Relaxed surfaces of Sb2SeGeGa4 (I-4)

Miller indices refer to the conventional cell with roughly a = 5.9 Å, c = 11.8 Å. A slab's termination, or an adsorbate's site, needn't be the most stable one. Unless it was free, the lattice is the bulk crystal's, which may come from another functional.

A (110) slab (24 Ga, 6 Ge, 12 Sb and 6 Se atoms), relaxed in r2SCAN+rVV10:
48
Lattice="8.4001 0 0 0 11.7356 0 0 0 26.8802" pbc="T T F"
Se 0.401 5.839 7.186
Sb 4.92 6.463 7.422
Ga 2.362 7.007 7.809
Ga 4.607 1.166 8.356
Ga 0.078 4.155 8.887
Sb 2.423 2.838 9.016
Ge 6.302 2.924 9.152
Sb 5.827 8.635 9.186
Ge 2.122 8.987 9.166
Ga 3.989 10.576 9.151
Ga 4.458 4.565 9.327
Ga 8.26 9.706 9.528
Ga 6.373 1.574 11.203
Sb 8.389 5.747 11.201
Ga 2.055 7.468 11.185
Se 8.37 11.701 11.2
Ga 2.152 1.644 11.367
Se 4.148 5.91 11.436
Sb 4.234 0.01 11.506
Ga 6.236 7.34 11.498
Ga 4.032 4.227 13.348
Ge 1.991 2.915 13.429
Sb 6.34 2.966 13.44
Sb 2.06 8.834 13.44
Ga 8.287 10.308 13.368
Ga 0.113 4.44 13.512
Ge 6.409 8.783 13.451
Ga 4.368 10.095 13.532
Se 4.252 0.042 15.444
Ga 2.164 1.472 15.383
Sb 4.166 5.877 15.374
Ga 6.248 7.511 15.513
Ga 6.346 1.6 15.695
Se 0.03 5.834 15.68
Ga 2.027 7.442 15.678
Sb 0.011 11.615 15.679
Ga 0.14 3.838 17.352
Ga 3.942 10.433 17.553
Sb 2.573 2.767 17.694
Ge 6.278 3.119 17.714
Ga 4.412 4.709 17.73
Ge 2.098 8.792 17.728
Sb 5.977 8.706 17.865
Ga 8.322 10.023 17.993
Ga 3.793 7.034 18.524
Ga 6.038 1.139 19.071
Sb 3.48 0.595 19.458
Se 7.999 11.707 19.694

A (110) slab with CO added as an adsorbate (1 C, 24 Ga, 6 Ge, 1 O, 12 Sb and 6 Se atoms), relaxed in r2SCAN+rVV10 with the first 28 atoms held:
50
Lattice="8.4001 0 0 0 11.7356 0 0 0 26.8802" pbc="T T F"
Se 0.401 5.839 5.936
Sb 4.92 6.463 6.172
Ga 2.362 7.007 6.559
Ga 4.607 1.166 7.106
Ga 0.078 4.155 7.637
Sb 2.423 2.838 7.766
Ge 6.302 2.924 7.902
Sb 5.827 8.635 7.936
Ge 2.122 8.987 7.916
Ga 3.989 10.576 7.901
Ga 4.458 4.565 8.077
Ga 8.26 9.706 8.278
Ga 2.055 7.468 9.935
Ga 6.373 1.574 9.953
Sb 8.389 5.747 9.951
Se 8.37 11.701 9.95
Ga 2.152 1.644 10.117
Se 4.148 5.91 10.186
Ga 6.236 7.34 10.248
Sb 4.234 0.01 10.256
Ga 4.032 4.227 12.098
Ga 8.287 10.308 12.118
Ge 1.991 2.915 12.179
Sb 6.34 2.966 12.19
Sb 2.06 8.834 12.19
Ge 6.409 8.783 12.201
Ga 0.113 4.44 12.262
Ga 4.368 10.095 12.282
Ga 2.161 1.465 14.125
Sb 4.161 5.877 14.131
Se 4.251 0.036 14.187
Ga 6.23 7.524 14.264
Ga 6.337 1.601 14.449
Se 0.029 5.847 14.4
Ga 2.024 7.447 14.425
Sb 0.005 11.621 14.429
Ga 0.169 3.97 16.173
Ga 3.933 10.431 16.302
Sb 2.569 2.761 16.411
Ge 6.318 3.124 16.459
Ga 4.425 4.684 16.478
Ge 2.085 8.791 16.477
Sb 5.973 8.698 16.624
Ga 8.314 10.031 16.739
Ga 3.79 7.022 17.267
Ga 6.043 1.164 17.823
C 0.221 5.34 17.84
Sb 3.485 0.615 18.195
Se 7.958 11.673 18.475
O 0.128 5.816 18.859

A (110) slab with CO added as an adsorbate (1 C, 24 Ga, 6 Ge, 1 O, 12 Sb and 6 Se atoms), relaxed in r2SCAN+rVV10 with the first 28 atoms held:
50
Lattice="8.4001 0 0 0 11.7356 0 0 0 26.8802" pbc="T T F"
Se 0.401 5.839 5.936
Sb 4.92 6.463 6.172
Ga 2.362 7.007 6.559
Ga 4.607 1.166 7.106
Ga 0.078 4.155 7.637
Sb 2.423 2.838 7.766
Ge 6.302 2.924 7.902
Sb 5.827 8.635 7.936
Ge 2.122 8.987 7.916
Ga 3.989 10.576 7.901
Ga 4.458 4.565 8.077
Ga 8.26 9.706 8.278
Ga 2.055 7.468 9.935
Ga 6.373 1.574 9.953
Sb 8.389 5.747 9.951
Se 8.37 11.701 9.95
Ga 2.152 1.644 10.117
Se 4.148 5.91 10.186
Ga 6.236 7.34 10.248
Sb 4.234 0.01 10.256
Ga 4.032 4.227 12.098
Ga 8.287 10.308 12.118
Ge 1.991 2.915 12.179
Sb 6.34 2.966 12.19
Sb 2.06 8.834 12.19
Ge 6.409 8.783 12.201
Ga 0.113 4.44 12.262
Ga 4.368 10.095 12.282
Ga 2.163 1.483 14.135
Sb 4.153 5.871 14.108
Se 4.254 0.059 14.18
Ga 6.241 7.475 14.232
Se 0.028 5.833 14.42
Ga 2.028 7.431 14.414
Sb 0.013 11.614 14.444
Ga 6.355 1.62 14.464
Ga 0.162 3.829 16.107
Ga 3.929 10.447 16.274
Sb 2.602 2.795 16.436
Ge 6.289 3.164 16.486
Ga 4.424 4.792 16.487
Ge 2.137 8.757 16.47
Sb 5.978 8.718 16.557
Ga 8.357 10.001 16.775
Ga 3.869 7.086 17.427
Ga 6.043 1.164 17.809
Sb 3.487 0.611 18.188
Se 7.957 11.675 18.477
C 4.255 7.63 19.393
O 4.425 7.978 20.459
